Relaxed surfaces of Cu2ZnGeTe3S (Cm)

Miller indices refer to the conventional cell with roughly a = 8.3 Å, b = 8.4 Å, c = 7.1 Å, beta = 125.1°. A slab's termination, or an adsorbate's site, needn't be the most stable one. Unless it was free, the lattice is the bulk crystal's, which may come from another functional.

A (001) slab (4 Cu, 2 Ge, 2 S, 6 Te and 2 Zn atoms), relaxed in RPBE with the first 8 atoms held:
16
Lattice="5.9921 0 0 -0.0496 5.9919 0 0 0 26.1239" pbc="T T F"
Zn 1.592 1.605 10.327
Ge 4.359 4.395 10.29
S 3.013 3.038 11.727
Te 5.911 5.96 11.859
Cu 4.369 1.706 13.062
Cu 1.67 4.383 13.062
Te 3.041 0.051 14.593
Te 0.026 3.041 14.593
Cu 1.342 4.51 8.285
Te 3.165 0.125 8.642
Te 5.709 2.757 8.655
Ge 1.428 1.437 16.222
Zn 4.552 4.589 16.305
S 0.156 5.968 17.586
Te 2.832 3.055 17.91
Cu 4.63 1.403 17.964

A (001) slab with N added as an adsorbate (4 Cu, 2 Ge, 1 N, 2 S, 6 Te and 2 Zn atoms), relaxed in RPBE with the first 11 atoms held:
17
Lattice="5.9921 0 0 -0.0496 5.9919 0 0 0 26.1239" pbc="T T F"
Cu 1.342 4.51 7.035
Te 3.165 0.125 7.392
Te 5.709 2.757 7.405
Ge 4.359 4.395 9.04
Zn 1.592 1.605 9.077
S 3.013 3.038 10.477
Te 5.911 5.96 10.609
Cu 4.369 1.706 11.812
Cu 1.67 4.383 11.812
Te 3.041 0.051 13.343
Te 0.026 3.041 13.343
Zn 4.661 4.688 14.973
Ge 1.438 1.428 15.081
S 0.074 0.058 16.353
Cu 4.185 1.156 16.496
N 2.463 1.941 16.566
Te 3.445 3.676 17.105

A (10-1) slab with N added as an adsorbate (6 Cu, 3 Ge, 1 N, 3 S, 9 Te and 3 Zn atoms), relaxed in RPBE with the first 16 atoms held:
25
Lattice="7.315 0 0 0 8.5091 0 0 0 22.1753" pbc="T T F"
Ge 6.26 0 5.446
Cu 2.491 2.289 6.545
Cu 2.491 6.22 6.545
Zn 6.381 4.255 6.63
Te 1.377 0 6.752
Te 5.021 2.029 6.873
S 1.423 4.255 6.851
Te 5.021 6.48 6.873
Ge 1.339 4.255 9.302
Zn 1.539 0 9.515
Cu 4.943 1.901 9.559
Cu 4.943 6.608 9.559
Te 3.901 4.255 10.171
S 3.855 0 10.333
Te 0.103 2.132 10.374
Te 0.103 6.378 10.374
Ge 3.973 0 12.72
Cu 0.491 2.114 12.929
Zn 3.733 4.254 12.872
Cu 0.491 6.396 12.929
N 5.608 4.255 13.511
S 7.135 4.254 13.522
Te 6.457 0 13.666
Te 2.81 2.02 14.033
Te 2.81 6.489 14.032

A (10-1) slab with N added as an adsorbate (6 Cu, 3 Ge, 1 N, 3 S, 9 Te and 3 Zn atoms), relaxed in RPBE with the first 16 atoms held:
25
Lattice="7.315 0 0 0 8.5091 0 0 0 22.1753" pbc="T T F"
Ge 6.26 0 5.446
Cu 2.491 2.289 6.545
Cu 2.491 6.22 6.545
Zn 6.381 4.255 6.63
Te 1.377 0 6.752
Te 5.021 2.029 6.873
S 1.423 4.255 6.851
Te 5.021 6.48 6.873
Ge 1.339 4.255 9.302
Zn 1.539 0 9.515
Cu 4.943 1.901 9.559
Cu 4.943 6.608 9.559
Te 3.901 4.255 10.171
S 3.855 0 10.333
Te 0.103 2.132 10.374
Te 0.103 6.378 10.374
Ge 3.921 0.033 12.708
Zn 3.577 4.322 12.807
Cu 0.357 2.155 12.98
Cu 0.29 6.483 12.97
Te 6.355 0.06 13.742
S 6.074 4.905 13.672
N 7.043 3.706 13.758
Te 2.828 2.057 13.984
Te 2.692 6.534 13.991

A (10-1) slab with N added as an adsorbate (6 Cu, 3 Ge, 1 N, 3 S, 9 Te and 3 Zn atoms), relaxed in RPBE with the first 16 atoms held:
25
Lattice="7.315 0 0 0 8.5091 0 0 0 22.1753" pbc="T T F"
Ge 6.26 0 5.446
Cu 2.491 2.289 6.545
Cu 2.491 6.22 6.545
Zn 6.381 4.255 6.63
Te 1.377 0 6.752
Te 5.021 2.029 6.873
S 1.423 4.255 6.851
Te 5.021 6.48 6.873
Ge 1.339 4.255 9.302
Zn 1.539 0 9.515
Cu 4.943 1.901 9.559
Cu 4.943 6.608 9.559
Te 3.901 4.255 10.171
S 3.855 0 10.333
Te 0.103 2.132 10.374
Te 0.103 6.378 10.374
Ge 3.922 0.001 12.711
Zn 3.661 4.295 12.833
Cu 0.501 2.497 12.91
Cu 0.137 6.196 13.093
Te 6.45 0.088 13.514
N 7.248 4.206 13.557
Te 2.82 2.046 14.015
Te 2.634 6.513 13.957
S 5.855 4.824 14.059

A (10-1) slab (6 Cu, 3 Ge, 3 S, 9 Te and 3 Zn atoms), relaxed in RPBE with the first 16 atoms held:
24
Lattice="7.315 0 0 0 8.5091 0 0 0 22.1753" pbc="T T F"
Ge 6.26 0 5.446
Cu 2.491 2.289 6.545
Cu 2.491 6.22 6.545
Zn 6.381 4.255 6.63
Te 1.377 0 6.752
Te 5.021 2.029 6.873
S 1.423 4.255 6.851
Te 5.021 6.48 6.873
Ge 1.339 4.255 9.302
Zn 1.539 0 9.515
Cu 4.943 1.901 9.559
Cu 4.943 6.608 9.559
Te 3.901 4.255 10.171
S 3.855 0 10.333
Te 0.103 2.132 10.374
Te 0.103 6.378 10.374
Ge 3.821 0.002 12.735
Cu 0.113 2.384 13.02
Zn 4.05 4.258 12.965
Cu 0.112 6.141 13.022
Te 6.346 0.006 13.574
S 6.302 4.26 13.579
Te 2.621 2.096 13.858
Te 2.62 6.421 13.865

A (100) slab (6 Cu, 3 Ge, 3 S, 9 Te and 3 Zn atoms), relaxed in RPBE with the first 8 atoms held:
24
Lattice="7.2444 0 0 0 8.5091 0 0 0 22.2443" pbc="T T F"
Te 0.039 2.132 10.585
Te 0.039 6.378 10.585
Te 3.899 0 10.651
S 3.73 4.255 10.661
Cu 4.818 2.354 11.435
Ge 1.457 4.255 11.401
Cu 4.818 6.155 11.435
Zn 1.321 0 11.659
Te 2.539 2.102 7.004
Te 2.539 6.407 7.004
Te 6.261 4.255 7.199
S 6.121 0 7.344
Cu 0.02 1.932 7.909
Cu 0.02 6.577 7.909
Ge 3.882 0 7.956
Zn 3.763 4.255 8.155
S 1.245 0 14.063
Te 4.917 1.971 14.109
Te 4.917 6.538 14.109
Te 1.466 4.255 14.166
Cu 2.398 1.88 14.394
Zn 6.087 4.255 14.384
Cu 2.398 6.629 14.394
Ge 6.438 0 15.361

A (100) slab with N added as an adsorbate (6 Cu, 3 Ge, 1 N, 3 S, 9 Te and 3 Zn atoms), relaxed in RPBE with the first 16 atoms held:
25
Lattice="7.2444 0 0 0 8.5091 0 0 0 22.2443" pbc="T T F"
Ge 6.438 0 5.633
Cu 2.398 1.88 6.6
Zn 6.087 4.255 6.61
Cu 2.398 6.629 6.6
Te 1.466 4.255 6.828
S 1.245 0 6.931
Te 4.917 1.971 6.886
Te 4.917 6.538 6.886
Zn 1.321 0 9.335
Cu 4.818 2.354 9.56
Ge 1.457 4.255 9.593
Cu 4.818 6.155 9.56
Te 3.899 0 10.343
S 3.73 4.255 10.333
Te 0.039 2.132 10.409
Te 0.039 6.378 10.409
Zn 3.836 4.255 12.821
Cu 0.279 2.247 13.009
Cu 0.279 6.262 13.009
Ge 3.687 0 13.072
S 6.842 0 13.215
N 5.418 0 13.895
Te 6.23 4.255 13.976
Te 2.586 2.16 14.139
Te 2.586 6.349 14.139

A (100) slab with N added as an adsorbate (6 Cu, 3 Ge, 1 N, 3 S, 9 Te and 3 Zn atoms), relaxed in RPBE with the first 16 atoms held:
25
Lattice="7.2444 0 0 0 8.5091 0 0 0 22.2443" pbc="T T F"
Ge 6.438 0 5.633
Cu 2.398 1.88 6.6
Zn 6.087 4.255 6.61
Cu 2.398 6.629 6.6
Te 1.466 4.255 6.828
S 1.245 0 6.931
Te 4.917 1.971 6.886
Te 4.917 6.538 6.886
Zn 1.321 0 9.335
Cu 4.818 2.354 9.56
Ge 1.457 4.255 9.593
Cu 4.818 6.155 9.56
Te 3.899 0 10.343
S 3.73 4.255 10.333
Te 0.039 2.132 10.409
Te 0.039 6.378 10.409
Zn 3.847 3.998 12.813
Cu 0.181 6.867 13.043
Ge 3.81 8.495 13.032
Cu 6.88 2.059 13.059
N 5.781 3.622 13.368
S 6.016 0.046 13.752
Te 2.434 2.035 14.002
Te 2.638 6.272 13.984
Te 6.719 4.839 14.584

A (100) slab with N added as an adsorbate (6 Cu, 3 Ge, 1 N, 3 S, 9 Te and 3 Zn atoms), relaxed in RPBE with the first 16 atoms held:
25
Lattice="7.2444 0 0 0 8.5091 0 0 0 22.2443" pbc="T T F"
Ge 6.438 0 5.633
Cu 2.398 1.88 6.6
Zn 6.087 4.255 6.61
Cu 2.398 6.629 6.6
Te 1.466 4.255 6.828
S 1.245 0 6.931
Te 4.917 1.971 6.886
Te 4.917 6.538 6.886
Zn 1.321 0 9.335
Cu 4.818 2.354 9.56
Ge 1.457 4.255 9.593
Cu 4.818 6.155 9.56
Te 3.899 0 10.343
S 3.73 4.255 10.333
Te 0.039 2.132 10.409
Te 0.039 6.378 10.409
Zn 3.872 4.294 12.815
Ge 3.653 0.102 13.034
Cu 0.32 6.489 13.047
Cu 0.048 1.951 13.108
N 7.135 8.437 13.254
Te 6.329 4.271 13.88
S 5.875 0.353 14.138
Te 2.512 2.246 14.058
Te 2.679 6.407 14.132

A (001) slab with C added as an adsorbate (1 C, 4 Cu, 2 Ge, 2 S, 6 Te and 2 Zn atoms), relaxed in RPBE with the first 11 atoms held:
17
Lattice="5.9921 0 0 -0.0496 5.9919 0 0 0 26.1239" pbc="T T F"
Cu 1.342 4.51 7.035
Te 3.165 0.125 7.392
Te 5.709 2.757 7.405
Ge 4.359 4.395 9.04
Zn 1.592 1.605 9.077
S 3.013 3.038 10.477
Te 5.911 5.96 10.609
Cu 4.369 1.706 11.812
Cu 1.67 4.383 11.812
Te 3.041 0.051 13.343
Te 0.026 3.041 13.343
Zn 4.262 4.285 14.922
Ge 1.367 1.425 15.047
C 0 0.81 16.409
Te 2.536 3.24 16.713
Cu 4.734 2.133 16.752
S 5.599 5.276 16.932

A (001) slab with C added as an adsorbate (1 C, 4 Cu, 2 Ge, 2 S, 6 Te and 2 Zn atoms), relaxed in RPBE with the first 11 atoms held:
17
Lattice="5.9921 0 0 -0.0496 5.9919 0 0 0 26.1239" pbc="T T F"
Cu 4.63 1.403 6.909
Te 2.832 3.055 6.964
S 0.156 5.968 7.288
Zn 4.552 4.589 8.569
Ge 1.428 1.437 8.651
Te 3.041 0.051 10.281
Te 0.026 3.041 10.281
Cu 4.369 1.706 11.812
Cu 1.67 4.383 11.812
Te 5.911 5.96 13.015
S 3.013 3.038 13.147
C 3.233 3.608 14.69
Zn 1.161 1.206 15.105
Ge 4.737 4.728 15.272
Cu 1.978 4.082 16.051
Te 3.104 0.299 16.741
Te 5.94 2.887 16.881

A (10-1) slab with C added as an adsorbate (1 C, 6 Cu, 3 Ge, 3 S, 9 Te and 3 Zn atoms), relaxed in RPBE with the first 16 atoms held:
25
Lattice="7.315 0 0 0 8.5091 0 0 0 22.1753" pbc="T T F"
Te 2.619 2.096 5.816
Te 2.619 6.413 5.816
Te 6.338 0 6.089
S 6.31 4.255 6.1
Cu 0.107 2.367 6.656
Zn 4.055 4.255 6.702
Cu 0.107 6.142 6.656
Ge 3.819 0 6.938
S 3.855 0 9.342
Te 0.103 2.132 9.302
Te 0.103 6.378 9.302
Te 3.901 4.255 9.504
Cu 4.943 1.901 10.116
Cu 4.943 6.608 10.116
Zn 1.539 0 10.16
Ge 1.339 4.255 10.374
C 1.699 3.978 12.391
Te 4.704 6.626 12.716
Te 5.055 1.971 12.771
Cu 2.56 2.32 12.769
Te 1.295 0.03 12.922
Cu 2.209 6.104 13.021
Zn 5.844 4.392 13.154
S 0.782 4.567 13.761
Ge 6.183 8.485 14.274

A (10-1) slab with C added as an adsorbate (1 C, 6 Cu, 3 Ge, 3 S, 9 Te and 3 Zn atoms), relaxed in RPBE with the first 16 atoms held:
25
Lattice="7.315 0 0 0 8.5091 0 0 0 22.1753" pbc="T T F"
Ge 6.26 0 5.446
Cu 2.491 2.289 6.545
Cu 2.491 6.22 6.545
Zn 6.381 4.255 6.63
Te 1.377 0 6.752
Te 5.021 2.029 6.873
S 1.423 4.255 6.851
Te 5.021 6.48 6.873
Ge 1.339 4.255 9.302
Zn 1.539 0 9.515
Cu 4.943 1.901 9.559
Cu 4.943 6.608 9.559
Te 3.901 4.255 10.171
S 3.855 0 10.333
Te 0.103 2.132 10.374
Te 0.103 6.378 10.374
Zn 2.855 3.826 12.564
Ge 4.004 8.387 12.742
Cu 6.701 6.371 12.768
Cu 0.323 2.528 12.982
Te 6.466 0.222 13.614
C 5.613 5.138 13.682
Te 2.571 1.738 14.112
Te 3.559 5.929 14.123
S 6.045 3.657 14.294

A (10-1) slab with C added as an adsorbate (1 C, 6 Cu, 3 Ge, 3 S, 9 Te and 3 Zn atoms), relaxed in RPBE with the first 16 atoms held:
25
Lattice="7.315 0 0 0 8.5091 0 0 0 22.1753" pbc="T T F"
Ge 6.26 0 5.446
Cu 2.491 2.289 6.545
Cu 2.491 6.22 6.545
Zn 6.381 4.255 6.63
Te 1.377 0 6.752
Te 5.021 2.029 6.873
S 1.423 4.255 6.851
Te 5.021 6.48 6.873
Ge 1.339 4.255 9.302
Zn 1.539 0 9.515
Cu 4.943 1.901 9.559
Cu 4.943 6.608 9.559
Te 3.901 4.255 10.171
S 3.855 0 10.333
Te 0.103 2.132 10.374
Te 0.103 6.378 10.374
Zn 3.192 4.224 12.692
Ge 3.956 8.459 12.684
Cu 0.415 1.921 12.975
Cu 0.306 6.113 12.983
Te 6.395 8.344 13.675
C 6.954 4.626 13.795
Te 2.815 1.983 14.008
Te 2.726 6.461 13.98
S 6.54 3.343 14.594

A (10-1) slab (6 Cu, 3 Ge, 3 S, 9 Te and 3 Zn atoms), relaxed in RPBE with the first 16 atoms held:
24
Lattice="7.315 0 0 0 8.5091 0 0 0 22.1753" pbc="T T F"
Ge 6.26 0 5.446
Cu 2.491 2.289 6.545
Cu 2.491 6.22 6.545
Zn 6.381 4.255 6.63
Te 1.377 0 6.752
Te 5.021 2.029 6.873
S 1.423 4.255 6.851
Te 5.021 6.48 6.873
Ge 1.339 4.255 9.302
Zn 1.539 0 9.515
Cu 4.943 1.901 9.559
Cu 4.943 6.608 9.559
Te 3.901 4.255 10.171
S 3.855 0 10.333
Te 0.103 2.132 10.374
Te 0.103 6.378 10.374
Ge 3.982 0.181 12.681
Zn 4.158 4 12.839
Cu 0.442 2.526 12.918
Cu 6.379 6.132 13.003
Te 6.521 0.199 13.402
S 6.316 4.012 13.741
Te 2.695 2.08 14.008
Te 3.947 6.463 14.094
